Relaxed structures: In0.625Ga0.375Sb/In0.25Al0.75As0.4375Sb0.5625 on In0.25Al0.75Sb(001)

Each layer is strained to the substrate's lattice, and an alloy is one quasirandom cell.

A superlattice of the two layers (Al18As11Ga7In23Sb37), relaxed in r2SCAN:
96
Lattice="8.8459 0 0 0 8.8459 0 0 0 36.8854" pbc="T T T"
Ga 4.412 4.371 0.716
In 4.436 0.068 0.807
In 0.023 4.476 0.809
In 8.833 8.797 0.847
Sb 6.514 4.424 2.325
Sb 2.344 4.42 2.377
Sb 2.222 8.844 2.511
Sb 6.624 8.843 2.518
In 6.604 2.274 4.106
In 6.571 6.571 4.109
In 2.249 2.254 4.152
In 2.281 6.589 4.151
Sb 8.824 2.323 5.782
Sb 8.825 6.522 5.753
Sb 4.454 2.214 5.885
Sb 4.452 6.629 5.912
In 8.801 8.837 7.347
Ga 4.468 0.005 7.38
Ga 4.456 4.416 7.377
Ga 8.8 4.431 7.359
Sb 2.202 4.424 8.767
Sb 6.628 4.423 8.937
Sb 2.308 8.843 8.869
Sb 6.538 8.843 9.037
In 2.247 2.25 10.496
Ga 6.599 2.243 10.493
In 2.248 6.593 10.505
Ga 6.597 6.599 10.501
Sb 8.754 2.213 12.015
Sb 8.753 6.627 12.029
Sb 4.516 2.315 12.135
Sb 4.516 6.523 12.149
In 4.446 0.001 13.719
In 8.817 0.004 13.711
Ga 4.477 4.413 13.75
In 8.813 4.412 13.726
Sb 2.307 4.403 15.283
Sb 2.206 0.007 15.384
Sb 6.635 0.007 15.421
Sb 6.555 4.404 15.376
In 2.226 6.594 17.024
In 2.235 2.239 17.072
In 6.614 2.208 17.103
In 6.628 6.624 17.057
Sb 0.006 6.607 18.733
Sb 4.423 6.631 18.747
Sb 0.002 2.215 18.774
Sb 4.422 2.194 18.828
Al 0.005 8.82 20.231
Al 4.515 4.445 20.251
Al 8.749 4.424 20.255
Al 4.421 8.8 20.284
As 2.193 8.759 21.541
As 6.655 8.76 21.506
As 6.629 4.492 21.589
Sb 2.213 4.486 21.66
Al 6.656 6.66 22.875
In 6.6 2.169 23.001
Al 2.181 6.784 23.04
In 2.265 2.059 23.124
Sb 4.478 6.769 24.395
Sb 8.779 6.688 24.53
As 4.474 2.07 24.57
Sb 8.812 2.183 24.727
In 4.451 4.372 25.886
Al 4.556 0.06 26.007
Al 8.811 4.484 26.075
Al 8.685 8.81 26.183
Sb 2.257 8.772 27.428
As 6.556 0.01 27.53
Sb 2.189 4.511 27.526
Sb 6.649 4.419 27.621
Al 6.511 6.779 28.942
Al 6.527 2.07 28.985
Al 2.35 6.675 29.049
In 2.305 2.186 29.08
As 4.472 6.68 30.38
Sb 8.816 6.7 30.374
As 4.559 2.172 30.503
Sb 8.721 2.152 30.517
Al 4.563 4.464 31.653
Al 8.689 4.462 31.829
Al 4.464 8.808 31.776
Al 8.831 8.808 32.006
Sb 2.258 4.498 33.043
As 6.568 4.526 33.135
As 2.297 8.778 33.116
As 6.565 8.753 33.177
Al 6.576 6.632 34.502
Al 2.271 6.729 34.521
In 2.358 2.15 34.615
In 6.507 2.225 34.581
Sb 8.845 6.656 35.933
Sb 0.003 2.198 36.107
Sb 4.426 6.577 36.088
As 4.437 2.293 36.233
